Relaxed structures from a DFT study of B on Si's site at the C core of the basal 30° Shockley partial in SiC (P63mc)

They can include metastable forms and reference structures, such as a clean host or a free molecule. Learned potentials proposed many of the starting structures, and made any amorphous part.

The defect in the dipole's cell (BC448Si447, charge +1), relaxed in r2SCAN:
896
Lattice="19.1785 -20.1684 -0.681 18.2296 20.1684 0.7312 0 0 12.3107" pbc="T T T"
C 15.344 -0.332 0.036
C 19.053 -2.833 0.15
Si 20.82 -2.199 0.126
C 17.269 -17.956 0.195
Si 20.83 -17.33 0.201
C 20.898 -5.353 0.238
Si 19.108 -4.728 0.224
C 13.733 -2.843 0.248
C 24.433 -2.8 0.181
Si 15.486 -2.22 0.173
Si 26.209 -2.137 0.195
C 15.552 -15.433 0.287
C 20.887 -15.44 0.252
Si 19.111 -14.807 0.262
C 19.141 -12.912 0.292
C 24.501 -12.925 0.316
Si 15.586 -12.288 0.326
Si 20.925 -12.288 0.293
C 15.594 -10.402 0.326
C 20.933 -10.397 0.303
Si 17.371 -9.771 0.302
Si 22.715 -9.762 0.324
C 17.363 -7.877 0.282
C 22.708 -7.861 0.316
Si 15.585 -7.259 0.297
Si 20.92 -7.244 0.282
C 15.562 -5.37 0.266
Si 13.784 -4.75 0.302
Si 24.475 -4.696 0.276
C 13.806 -12.901 0.366
C 10.258 -10.387 0.431
C 26.289 -10.405 0.385
Si 12.039 -9.775 0.378
C 12.036 -7.89 0.358
Si 10.255 -7.29 0.425
Si 26.286 -7.212 0.391
C 10.251 -5.413 0.435
C 26.281 -5.301 0.358
Si 10.263 -2.388 0.403
Si 28.072 -9.77 0.451
C 28.068 -7.858 0.477
Si 8.476 -4.793 0.514
Si 29.895 -4.7 0.544
C 31.673 -5.353 0.598
C 8.484 -2.907 0.565
C 29.94 -2.803 0.604
C 3.217 -2.844 0.677
Si 4.989 -2.222 0.669
Si 31.753 -2.192 0.692
Si 8.608 0.269 0.672
C 5.065 -0.326 0.768
C 31.88 -0.297 0.839
Si 3.313 0.315 0.789
Si 35.419 0.321 0.842
Si 30.142 0.344 0.911
C 3.423 2.204 0.88
C 8.837 2.122 1.005
C 30.202 2.243 1.026
Si 7.037 2.798 0.951
Si 33.738 2.846 0.964
C 7.087 4.688 1.001
Si 5.299 5.343 0.969
Si 7.111 7.862 1.043
Si 28.48 2.973 1.142
Si 10.697 5.297 1.125
Si 32.017 5.376 1.071
C 10.69 7.208 1.125
C 12.493 4.672 1.25
C 28.491 4.829 1.164
Si 26.711 5.422 1.241
C 26.709 7.3 1.233
Si 12.473 7.849 1.202
Si 28.489 7.906 1.175
C 12.466 9.748 1.214
Si 24.927 10.4 1.232
C 24.93 12.284 1.231
Si 12.473 12.921 1.249
C 24.999 2.254 1.313
Si 12.517 2.777 1.347
C 23.183 4.754 1.32
Si 16.078 5.348 1.32
Si 21.406 5.373 1.339
C 16.053 7.243 1.279
C 21.385 7.266 1.308
Si 17.829 7.875 1.301
Si 23.155 7.898 1.285
C 17.818 9.764 1.293
C 23.15 9.779 1.269
Si 14.249 10.387 1.261
Si 19.597 10.399 1.294
C 14.254 12.288 1.283
C 19.604 12.292 1.305
Si 17.827 12.914 1.312
Si 23.158 12.908 1.278
C 17.853 14.804 1.345
C 23.174 14.792 1.312
Si 16.08 15.437 1.342
Si 21.407 15.43 1.346
Si 25.074 0.353 1.434
C 14.333 2.186 1.409
C 19.704 2.216 1.42
Si 17.918 2.836 1.417
Si 23.225 2.866 1.368
C 17.865 4.725 1.351
C 16.132 17.333 1.404
Si 17.92 17.964 1.424
C 18.041 -0.322 1.549
C 23.342 -0.297 1.52
Si 19.799 0.321 1.519
C 18.002 19.859 1.502
C 12.634 -0.359 1.629
Si 14.435 0.298 1.566
C 19.93 -17.958 1.726
Si 18.164 -17.327 1.743
C 16.388 -2.843 1.716
C 21.73 -2.822 1.688
Si 18.148 -2.21 1.672
Si 23.502 -2.181 1.684
C 18.215 -15.438 1.796
Si 16.446 -14.804 1.826
Si 21.789 -14.812 1.801
C 21.819 -12.915 1.83
Si 18.252 -12.288 1.836
C 18.261 -10.4 1.84
Si 20.04 -9.767 1.838
C 14.698 -7.879 1.846
C 20.032 -7.87 1.823
Si 18.25 -7.252 1.814
C 18.226 -5.363 1.775
C 23.583 -5.335 1.817
Si 16.443 -4.737 1.786
Si 21.784 -4.717 1.771
C 27.207 -2.722 1.814
Si 12.834 -2.239 1.795
C 16.472 -12.911 1.856
Si 12.925 -12.274 1.916
Si 23.606 -12.292 1.853
C 12.929 -10.395 1.909
C 23.611 -10.396 1.869
Si 14.705 -9.771 1.867
Si 25.395 -9.76 1.914
C 25.389 -7.849 1.92
Si 12.919 -7.267 1.883
Si 23.599 -7.23 1.86
C 12.901 -5.377 1.865
Si 27.192 -4.655 1.903
Si 9.365 -9.775 1.98
C 9.363 -7.897 1.97
Si 7.59 -7.278 2.032
Si 28.967 -7.226 2.034
Si 11.122 -4.776 1.963
C 11.08 -2.852 1.989
C 7.598 -5.4 2.06
C 28.976 -5.32 2.051
Si 5.835 -4.752 2.119
Si 7.655 -2.261 2.149
Si 29.052 -2.16 2.144
Si 32.581 -4.724 2.162
C 5.872 -2.856 2.18
C 32.632 -2.826 2.23
Si 2.344 -2.209 2.228
C 7.8 -0.367 2.242
Si 34.43 -2.201 2.271
C 2.417 -0.313 2.306
Si 0.662 0.32 2.324
Si 6.005 0.292 2.304
Si 27.635 0.551 2.347
C 34.521 -0.306 2.37
Si 32.761 0.33 2.405
Si 4.336 2.825 2.438
C 29.274 -0.293 2.456
C 6.119 2.178 2.456
C 32.845 2.22 2.498
C 4.392 4.715 2.492
Si 9.778 2.734 2.631
Si 31.092 2.862 2.568
C 9.79 4.646 2.629
C 31.125 4.752 2.616
Si 7.999 5.313 2.565
C 8.008 7.221 2.587
C 27.62 2.37 2.705
Si 29.371 5.42 2.695
C 29.377 7.299 2.706
Si 9.793 7.849 2.654
C 9.788 9.752 2.68
Si 11.571 10.39 2.745
Si 25.852 2.919 2.823
C 25.828 4.793 2.798
Si 13.397 5.326 2.791
Si 24.055 5.398 2.843
C 13.375 7.226 2.756
C 18.722 7.255 2.847
C 24.044 7.284 2.821
Si 15.155 7.864 2.807
Si 20.495 7.885 2.845
Si 25.818 7.905 2.779
C 15.144 9.756 2.806
C 20.487 9.771 2.832
C 25.816 9.78 2.763
Si 16.926 10.393 2.829
Si 22.262 10.403 2.813
C 11.571 12.297 2.773
C 16.932 12.29 2.845
C 22.269 12.292 2.819
Si 15.153 12.914 2.833
Si 20.495 12.914 2.845
C 11.603 2.133 2.888
C 22.357 2.231 2.925
Si 15.24 2.825 2.936
Si 20.579 2.848 2.945
C 15.191 4.711 2.858
C 20.528 4.736 2.888
Si 18.748 5.361 2.883
C 15.178 14.806 2.865
C 20.517 14.802 2.879
Si 18.748 15.435 2.894
C 26.054 -0.247 2.987
Si 22.445 0.336 3.038
C 17.036 2.206 2.964
C 18.794 17.33 2.953
C 15.391 -0.333 3.099
C 20.694 -0.311 3.079
Si 17.144 0.312 3.067
C 19.048 -2.832 3.227
Si 15.493 -2.221 3.244
Si 20.815 -2.198 3.204
C 17.269 -17.956 3.273
Si 20.833 -17.331 3.277
C 20.888 -15.441 3.33
Si 19.112 -14.808 3.34
C 15.565 -5.373 3.342
C 20.896 -5.353 3.317
Si 19.106 -4.728 3.302
C 13.744 -2.862 3.325
C 24.449 -2.787 3.257
Si 26.237 -2.117 3.278
Si 11.78 0.256 3.27
C 15.553 -15.433 3.365
C 13.807 -12.901 3.443
C 19.141 -12.912 3.37
C 24.5 -12.924 3.394
Si 15.586 -12.287 3.403
Si 20.926 -12.288 3.371
C 15.594 -10.401 3.401
C 20.933 -10.397 3.38
Si 17.371 -9.771 3.379
Si 22.715 -9.763 3.402
C 12.036 -7.888 3.436
C 17.364 -7.877 3.359
C 22.707 -7.862 3.394
Si 15.586 -7.26 3.374
Si 20.92 -7.244 3.36
C 26.284 -5.301 3.434
Si 13.788 -4.756 3.383
Si 24.481 -4.69 3.353
C 10.258 -10.385 3.51
C 26.289 -10.405 3.463
Si 12.039 -9.773 3.454
Si 28.072 -9.77 3.529
Si 10.255 -7.289 3.495
Si 26.287 -7.212 3.469
C 10.25 -5.417 3.507
C 28.068 -7.858 3.554
Si 8.477 -4.793 3.6
Si 29.894 -4.701 3.627
Si 10.229 -2.32 3.623
C 31.673 -5.353 3.677
C 8.476 -2.917 3.668
C 3.22 -2.844 3.749
C 29.936 -2.804 3.694
Si 4.995 -2.221 3.738
Si 31.748 -2.188 3.777
C 5.077 -0.326 3.815
Si 3.322 0.314 3.849
C 31.86 -0.293 3.935
Si 8.589 0.266 3.871
Si 35.421 0.322 3.921
Si 30.101 0.353 4.006
C 3.426 2.203 3.957
Si 7.033 2.807 4.033
Si 33.738 2.847 4.041
Si 5.298 5.346 4.047
C 8.811 2.139 4.095
C 30.205 2.241 4.11
C 7.082 4.695 4.08
Si 32.018 5.376 4.148
Si 7.111 7.861 4.12
C 10.218 -0.506 4.165
Si 28.475 2.929 4.229
C 28.487 4.805 4.246
Si 10.702 5.299 4.198
C 10.691 7.209 4.201
C 12.504 4.687 4.322
Si 26.713 5.417 4.319
C 26.71 7.298 4.311
Si 12.475 7.85 4.281
Si 28.488 7.908 4.253
C 12.466 9.749 4.293
C 23.151 9.779 4.347
Si 14.25 10.388 4.339
Si 24.927 10.401 4.31
C 24.931 12.285 4.309
Si 12.473 12.921 4.327
C 24.998 2.263 4.388
Si 12.542 2.8 4.412
Si 23.225 2.867 4.443
C 17.866 4.725 4.429
C 23.183 4.755 4.397
Si 16.079 5.35 4.396
Si 21.406 5.374 4.416
C 16.053 7.244 4.357
C 21.385 7.266 4.386
Si 17.829 7.876 4.379
Si 23.155 7.898 4.362
C 17.819 9.764 4.37
Si 19.597 10.399 4.372
C 14.254 12.288 4.361
C 19.604 12.292 4.383
Si 17.827 12.914 4.39
Si 23.158 12.909 4.354
C 17.853 14.804 4.423
C 23.175 14.794 4.386
Si 16.081 15.437 4.42
Si 21.409 15.431 4.422
Si 25.113 0.37 4.494
C 14.36 2.193 4.481
C 19.706 2.216 4.498
Si 17.921 2.837 4.493
C 16.133 17.333 4.482
Si 17.921 17.963 4.502
C 18.041 -0.32 4.633
C 23.361 -0.288 4.58
Si 14.539 0.302 4.635
Si 19.799 0.321 4.601
C 18.003 19.859 4.582
C 12.847 -0.361 4.726
C 19.933 -17.96 4.804
Si 18.165 -17.329 4.821
Si 21.786 -4.716 4.847
C 16.384 -2.84 4.798
C 21.734 -2.819 4.762
Si 18.146 -2.208 4.752
Si 23.507 -2.173 4.756
C 18.216 -15.439 4.874
Si 16.446 -14.804 4.904
Si 21.789 -14.81 4.879
C 16.471 -12.91 4.934
C 21.819 -12.913 4.908
Si 18.252 -12.288 4.914
Si 23.607 -12.293 4.931
C 18.26 -10.4 4.918
C 23.611 -10.397 4.948
Si 14.709 -9.775 4.945
Si 20.04 -9.767 4.916
C 14.707 -7.889 4.924
C 20.031 -7.871 4.901
Si 18.248 -7.251 4.892
Si 23.6 -7.23 4.936
C 12.932 -5.41 4.946
C 18.224 -5.362 4.853
C 23.584 -5.335 4.891
Si 16.44 -4.736 4.865
C 27.198 -2.732 4.896
Si 12.877 -2.254 4.876
Si 12.925 -12.272 4.993
C 12.93 -10.393 4.986
Si 25.395 -9.761 4.993
C 9.367 -7.886 5.05
C 25.39 -7.849 4.998
Si 12.934 -7.282 4.963
Si 11.159 -4.834 5.03
Si 27.189 -4.659 4.981
C 11.172 -3.004 5.042
Si 9.367 -9.769 5.059
Si 7.59 -7.276 5.111
Si 28.966 -7.227 5.112
C 7.593 -5.401 5.141
C 28.974 -5.324 5.13
Si 5.829 -4.756 5.197
Si 32.583 -4.725 5.239
Si 7.603 -2.25 5.222
Si 29.023 -2.148 5.223
C 5.847 -2.868 5.26
C 32.637 -2.829 5.306
Si 2.353 -2.209 5.305
Si 34.432 -2.202 5.347
C 7.619 -0.357 5.326
C 2.438 -0.313 5.383
C 34.527 -0.307 5.445
Si 0.672 0.318 5.402
Si 5.93 0.305 5.387
C 29.162 -0.262 5.517
Si 32.773 0.331 5.474
C 6.103 2.188 5.536
Si 4.332 2.833 5.518
C 32.848 2.221 5.575
Si 31.096 2.864 5.642
C 4.39 4.72 5.571
Si 8.005 5.311 5.639
Si 9.804 2.743 5.688
C 9.799 4.65 5.704
C 31.127 4.753 5.693
C 8.01 7.219 5.664
Si 9.795 7.846 5.732
C 27.591 2.374 5.778
Si 29.372 5.422 5.765
C 13.375 7.223 5.837
C 29.378 7.3 5.78
C 9.789 9.75 5.758
C 25.817 9.783 5.841
Si 11.571 10.389 5.823
C 10.26 -0.506 5.912
C 11.644 2.162 5.939
Si 25.838 2.93 5.898
C 15.195 4.714 5.938
C 25.822 4.8 5.877
Si 13.398 5.322 5.874
Si 24.052 5.402 5.921
C 18.722 7.255 5.925
C 24.043 7.287 5.899
Si 15.155 7.863 5.886
Si 20.495 7.885 5.923
Si 25.819 7.906 5.856
C 15.144 9.756 5.884
C 20.487 9.771 5.909
Si 16.926 10.393 5.907
Si 22.263 10.404 5.891
C 11.57 12.296 5.851
C 16.932 12.289 5.923
C 22.27 12.294 5.897
Si 15.153 12.913 5.91
Si 20.496 12.915 5.923
C 15.179 14.805 5.943
C 25.947 -0.284 6.043
C 17.044 2.208 6.044
C 22.361 2.231 6.003
Si 15.25 2.83 6.012
Si 20.581 2.848 6.023
C 20.529 4.736 5.966
Si 18.748 5.361 5.961
C 20.519 14.803 5.957
Si 18.749 15.436 5.972
C 18.799 17.331 6.032
Si 22.458 0.336 6.107
Si 27.589 0.554 6.14
C 15.411 -0.329 6.206
C 20.706 -0.31 6.155
Si 11.888 0.288 6.191
Si 17.159 0.315 6.165
C 19.053 -2.832 6.303
C 24.432 -2.8 6.336
Si 15.5 -2.216 6.335
Si 20.82 -2.198 6.28
Si 26.209 -2.137 6.35
C 17.269 -17.957 6.351
Si 20.833 -17.331 6.356
C 15.552 -15.433 6.443
C 20.888 -15.442 6.408
Si 19.112 -14.808 6.418
C 19.142 -12.912 6.447
Si 20.926 -12.289 6.448
C 17.363 -7.876 6.438
Si 20.921 -7.243 6.437
C 15.563 -5.368 6.423
C 20.898 -5.352 6.393
Si 19.109 -4.728 6.379
Si 24.475 -4.696 6.431
C 13.741 -2.841 6.433
C 13.806 -12.901 6.521
C 24.505 -12.929 6.472
Si 15.585 -12.287 6.482
C 15.593 -10.401 6.481
C 20.933 -10.398 6.458
C 26.29 -10.408 6.542
Si 12.038 -9.772 6.533
Si 17.37 -9.77 6.457
Si 22.715 -9.762 6.479
C 12.035 -7.886 6.514
C 22.707 -7.861 6.472
Si 15.584 -7.257 6.452
Si 26.286 -7.213 6.547
C 26.281 -5.301 6.513
Si 13.785 -4.743 6.468
Si 10.257 -2.303 6.51
C 10.259 -10.387 6.587
Si 28.073 -9.771 6.607
C 28.068 -7.859 6.633
Si 10.257 -7.28 6.581
C 10.255 -5.401 6.592
Si 8.483 -4.779 6.666
Si 29.895 -4.7 6.699
C 8.496 -2.897 6.715
C 31.673 -5.353 6.754
C 3.224 -2.843 6.834
C 29.94 -2.802 6.759
Si 5.001 -2.221 6.822
Si 31.753 -2.192 6.847
Si 8.681 0.251 6.764
C 5.079 -0.327 6.922
Si 3.323 0.313 6.945
C 31.88 -0.297 6.995
Si 35.418 0.321 6.998
C 3.426 2.202 7.037
Si 30.142 0.344 7.067
Si 7.055 2.788 7.1
Si 33.738 2.846 7.119
Si 5.305 5.338 7.124
C 8.859 2.107 7.15
C 30.202 2.243 7.182
C 7.096 4.68 7.156
Si 32.017 5.376 7.226
Si 7.115 7.856 7.198
Si 28.48 2.973 7.297
C 28.491 4.83 7.319
Si 10.706 5.286 7.278
C 10.692 7.201 7.281
Si 28.489 7.906 7.33
C 12.504 4.67 7.411
Si 26.711 5.422 7.396
C 16.053 7.244 7.436
C 26.709 7.301 7.389
Si 12.474 7.847 7.361
Si 23.155 7.898 7.44
C 12.466 9.747 7.371
C 17.819 9.764 7.448
C 23.151 9.779 7.425
Si 14.249 10.387 7.417
Si 19.597 10.399 7.45
Si 24.928 10.401 7.389
C 14.254 12.287 7.439
C 24.931 12.286 7.389
Si 12.473 12.921 7.404
Si 23.159 12.91 7.434
C 24.998 2.254 7.469
Si 12.544 2.773 7.49
Si 23.224 2.866 7.524
C 17.867 4.726 7.508
C 23.183 4.754 7.475
Si 16.081 5.35 7.476
Si 21.406 5.374 7.495
C 21.385 7.266 7.464
Si 17.83 7.876 7.458
C 19.604 12.293 7.46
Si 17.827 12.914 7.467
C 17.853 14.804 7.5
C 23.177 14.795 7.469
Si 16.08 15.437 7.498
Si 21.41 15.431 7.502
Si 25.073 0.353 7.589
C 14.367 2.195 7.555
C 19.708 2.217 7.577
Si 17.923 2.839 7.573
C 16.132 17.333 7.56
Si 17.92 17.963 7.579
C 18.06 -0.32 7.716
C 23.342 -0.297 7.676
Si 14.505 0.313 7.713
Si 19.81 0.322 7.681
C 18.001 19.859 7.658
C 21.73 -2.822 7.844
Si 18.157 -2.208 7.831
Si 23.502 -2.181 7.84
C 19.93 -17.959 7.881
Si 18.164 -17.328 7.898
C 18.228 -5.363 7.931
Si 16.447 -4.738 7.942
Si 21.784 -4.717 7.926
C 16.399 -2.844 7.875
C 12.703 -0.289 7.864
C 18.215 -15.438 7.951
Si 16.446 -14.804 7.981
Si 21.792 -14.814 7.956
C 16.472 -12.911 8.011
C 21.82 -12.916 7.985
Si 18.252 -12.289 7.991
Si 23.608 -12.293 8.007
C 18.261 -10.4 7.995
C 23.611 -10.397 8.025
Si 14.704 -9.77 8.023
Si 20.04 -9.767 7.993
C 14.696 -7.876 8.001
C 20.032 -7.871 7.978
Si 12.916 -7.263 8.039
Si 18.251 -7.252 7.969
Si 23.599 -7.23 8.015
C 12.897 -5.37 8.023
C 23.583 -5.335 7.972
C 27.207 -2.722 7.97
Si 12.851 -2.191 7.975
Si 12.925 -12.274 8.071
C 12.929 -10.394 8.063
Si 9.366 -9.772 8.134
Si 25.395 -9.762 8.069
C 9.365 -7.892 8.124
C 25.389 -7.85 8.075
Si 11.124 -4.748 8.112
Si 27.192 -4.655 8.058
C 11.082 -2.789 8.133
Si 7.592 -7.273 8.188
Si 28.967 -7.226 8.189
C 7.604 -5.388 8.218
C 28.976 -5.32 8.207
Si 5.84 -4.747 8.274
Si 32.581 -4.724 8.317
C 5.888 -2.85 8.339
Si 7.675 -2.249 8.294
Si 29.052 -2.16 8.299
C 32.632 -2.826 8.385
Si 2.345 -2.208 8.381
Si 34.43 -2.202 8.426
C 7.849 -0.359 8.386
Si 6.022 0.291 8.449
C 2.418 -0.313 8.458
C 34.52 -0.306 8.525
Si 0.663 0.32 8.478
Si 27.635 0.551 8.502
C 29.273 -0.293 8.611
Si 32.761 0.33 8.56
C 6.13 2.175 8.61
Si 4.341 2.822 8.592
C 4.396 4.712 8.647
C 32.845 2.22 8.653
Si 31.092 2.862 8.723
Si 8.014 5.292 8.716
C 8.016 7.207 8.742
Si 9.826 2.671 8.764
C 9.816 4.604 8.784
C 31.125 4.752 8.771
Si 9.796 7.843 8.809
C 9.789 9.749 8.835
C 27.62 2.37 8.86
Si 29.371 5.42 8.851
C 13.375 7.221 8.915
C 29.378 7.299 8.861
Si 25.819 7.905 8.934
C 25.817 9.781 8.918
Si 11.571 10.388 8.901
C 11.57 12.296 8.928
C 11.685 1.987 9.036
Si 25.852 2.919 8.979
C 15.193 4.712 9.017
C 20.528 4.737 9.045
C 25.828 4.793 8.953
Si 13.397 5.319 8.952
Si 18.748 5.362 9.04
Si 24.055 5.398 8.999
C 18.722 7.255 9.003
C 24.044 7.284 8.977
Si 15.155 7.863 8.964
Si 20.495 7.885 9.001
C 15.144 9.755 8.962
C 20.487 9.771 8.987
Si 16.926 10.393 8.985
Si 22.262 10.403 8.969
C 16.932 12.289 9.001
C 22.268 12.293 8.974
Si 15.152 12.913 8.988
Si 20.495 12.914 9
C 15.178 14.806 9.021
C 20.517 14.802 9.034
Si 18.748 15.435 9.049
C 26.054 -0.247 9.143
C 17.04 2.206 9.122
C 22.357 2.231 9.082
Si 15.247 2.829 9.094
Si 20.579 2.849 9.102
C 18.795 17.33 9.108
C 20.699 -0.31 9.24
Si 17.157 0.312 9.232
Si 22.447 0.336 9.196
B 12.216 0.414 9.196
C 15.406 -0.334 9.261
C 17.269 -17.956 9.428
Si 20.832 -17.331 9.431
C 19.052 -2.833 9.386
C 24.449 -2.787 9.413
Si 15.505 -2.223 9.401
Si 20.818 -2.198 9.362
Si 26.237 -2.117 9.433
C 15.553 -15.433 9.52
C 20.888 -15.441 9.485
Si 19.112 -14.808 9.495
C 19.142 -12.912 9.525
C 24.502 -12.925 9.548
Si 20.926 -12.288 9.525
C 20.933 -10.398 9.535
Si 17.371 -9.771 9.534
C 17.365 -7.878 9.514
C 22.707 -7.863 9.549
Si 15.587 -7.261 9.53
Si 20.92 -7.244 9.515
C 15.568 -5.375 9.497
C 20.898 -5.353 9.473
Si 13.792 -4.759 9.536
Si 19.108 -4.728 9.458
Si 24.481 -4.69 9.508
C 13.756 -2.868 9.477
C 13.807 -12.901 9.598
Si 15.586 -12.287 9.557
C 15.594 -10.402 9.555
C 26.29 -10.408 9.617
Si 12.038 -9.773 9.609
Si 22.715 -9.763 9.556
C 12.036 -7.888 9.59
Si 10.257 -7.286 9.646
Si 26.287 -7.213 9.623
C 26.284 -5.301 9.589
C 10.258 -10.385 9.664
Si 28.073 -9.771 9.683
C 28.068 -7.859 9.709
C 10.255 -5.406 9.659
C 31.672 -5.353 9.832
Si 8.485 -4.79 9.76
Si 29.894 -4.701 9.782
C 8.484 -2.892 9.837
C 29.936 -2.804 9.849
Si 10.271 -2.341 9.798
C 3.221 -2.843 9.903
Si 4.996 -2.22 9.89
Si 31.748 -2.188 9.932
C 5.078 -0.324 9.96
Si 3.32 0.314 9.998
Si 8.534 0.314 10.035
C 31.86 -0.293 10.091
Si 35.42 0.322 10.075
C 3.427 2.203 10.11
Si 30.101 0.353 10.162
C 8.832 2.145 10.25
Si 7.031 2.812 10.184
Si 33.738 2.847 10.196
C 7.088 4.693 10.235
Si 5.299 5.345 10.201
C 30.205 2.241 10.266
Si 32.018 5.376 10.303
Si 7.115 7.856 10.274
Si 28.475 2.929 10.384
C 28.487 4.805 10.401
Si 10.704 5.284 10.353
C 10.692 7.199 10.356
Si 12.473 7.846 10.437
Si 28.488 7.908 10.408
C 12.465 9.747 10.448
C 24.999 2.263 10.543
C 12.497 4.657 10.475
Si 26.713 5.417 10.474
C 16.053 7.242 10.514
C 21.385 7.266 10.541
C 26.71 7.298 10.466
Si 17.829 7.875 10.536
Si 23.155 7.898 10.517
C 17.818 9.764 10.526
C 23.151 9.779 10.502
Si 14.249 10.386 10.494
Si 19.597 10.398 10.528
Si 24.927 10.401 10.464
C 14.253 12.287 10.517
C 19.604 12.292 10.538
C 24.931 12.286 10.463
Si 12.472 12.921 10.482
Si 17.827 12.914 10.545
Si 23.158 12.909 10.508
C 23.175 14.795 10.54
C 14.356 2.188 10.639
Si 12.533 2.757 10.563
Si 23.225 2.867 10.599
C 17.865 4.724 10.587
C 23.183 4.755 10.552
Si 16.078 5.348 10.556
Si 21.406 5.374 10.572
C 17.853 14.804 10.578
Si 16.08 15.437 10.575
Si 21.408 15.431 10.576
C 16.133 17.332 10.637
C 9.955 -0.662 10.693
C 12.697 -0.32 10.678
C 23.363 -0.288 10.737
Si 25.114 0.37 10.65
C 19.703 2.216 10.656
Si 17.917 2.836 10.653
Si 17.92 17.963 10.657
C 18.002 19.859 10.736
C 18.038 -0.32 10.797
Si 14.487 0.3 10.753
Si 19.798 0.321 10.761
C 21.735 -2.819 10.919
Si 18.148 -2.209 10.91
Si 23.508 -2.173 10.913
C 19.932 -17.959 10.958
Si 18.165 -17.329 10.976
C 18.216 -15.439 11.029
Si 21.787 -14.808 11.034
Si 18.249 -7.252 11.047
C 18.225 -5.363 11.009
C 23.584 -5.335 11.046
Si 16.442 -4.737 11.021
Si 21.787 -4.716 11.003
C 16.387 -2.841 10.955
Si 12.868 -2.242 10.988
Si 16.445 -14.804 11.059
C 16.471 -12.91 11.089
C 21.818 -12.912 11.063
Si 12.925 -12.273 11.148
Si 18.252 -12.288 11.069
Si 23.606 -12.292 11.086
C 12.93 -10.394 11.141
C 18.26 -10.4 11.073
C 23.611 -10.397 11.102
Si 14.71 -9.777 11.1
Si 20.04 -9.767 11.071
Si 25.395 -9.761 11.146
C 14.709 -7.893 11.078
C 20.031 -7.871 11.056
Si 12.936 -7.291 11.117
Si 23.6 -7.23 11.091
C 12.935 -5.422 11.097
Si 27.189 -4.659 11.136
C 27.198 -2.732 11.051
Si 9.367 -9.77 11.212
C 9.367 -7.886 11.201
C 25.39 -7.849 11.152
Si 11.167 -4.853 11.189
C 11.185 -3.024 11.215
Si 7.589 -7.278 11.264
Si 28.966 -7.227 11.267
C 7.591 -5.399 11.294
C 28.974 -5.324 11.285
Si 5.824 -4.758 11.352
Si 32.583 -4.725 11.394
C 5.839 -2.869 11.417
Si 7.587 -2.254 11.39
Si 29.023 -2.148 11.378
C 32.637 -2.829 11.461
Si 2.351 -2.209 11.459
Si 34.432 -2.202 11.502
C 2.436 -0.312 11.535
C 7.585 -0.348 11.502
Si 5.894 0.315 11.539
C 34.527 -0.306 11.6
Si 0.67 0.318 11.555
Si 32.773 0.331 11.629
C 29.162 -0.263 11.672
C 6.099 2.193 11.687
C 32.848 2.221 11.731
Si 4.325 2.838 11.671
C 4.388 4.723 11.724
Si 31.096 2.864 11.797
C 31.127 4.753 11.848
Si 8.002 5.313 11.798
C 8.009 7.22 11.821
C 27.592 2.374 11.933
Si 9.793 2.749 11.858
C 9.794 4.65 11.863
Si 29.372 5.422 11.92
C 29.378 7.3 11.935
Si 9.794 7.845 11.886
C 9.789 9.75 11.912
C 25.823 4.8 12.032
Si 13.391 5.312 12.026
C 13.372 7.217 11.989
Si 15.153 7.861 12.04
Si 25.819 7.906 12.011
C 15.143 9.754 12.039
C 25.817 9.783 11.995
Si 11.571 10.389 11.978
Si 22.263 10.403 12.046
C 11.57 12.296 12.006
C 10.148 -0.57 12.136
C 11.613 2.135 12.102
Si 25.838 2.93 12.053
C 15.188 4.707 12.095
C 20.529 4.736 12.122
Si 18.748 5.361 12.117
Si 24.052 5.402 12.076
C 18.723 7.255 12.08
C 24.043 7.287 12.054
Si 20.495 7.885 12.078
C 20.487 9.771 12.065
Si 16.925 10.392 12.063
C 16.932 12.289 12.078
C 22.269 12.294 12.051
Si 15.153 12.913 12.066
Si 20.495 12.915 12.078
C 15.179 14.805 12.098
C 20.518 14.803 12.111
Si 18.748 15.436 12.127
C 25.948 -0.284 12.199
C 17.03 2.205 12.202
C 22.36 2.231 12.159
Si 15.236 2.82 12.175
Si 20.58 2.848 12.179
C 18.798 17.331 12.185
C 20.705 -0.311 12.312
Si 11.846 0.261 12.261
Si 17.123 0.313 12.311
Si 22.458 0.336 12.263
Si 27.59 0.555 12.296
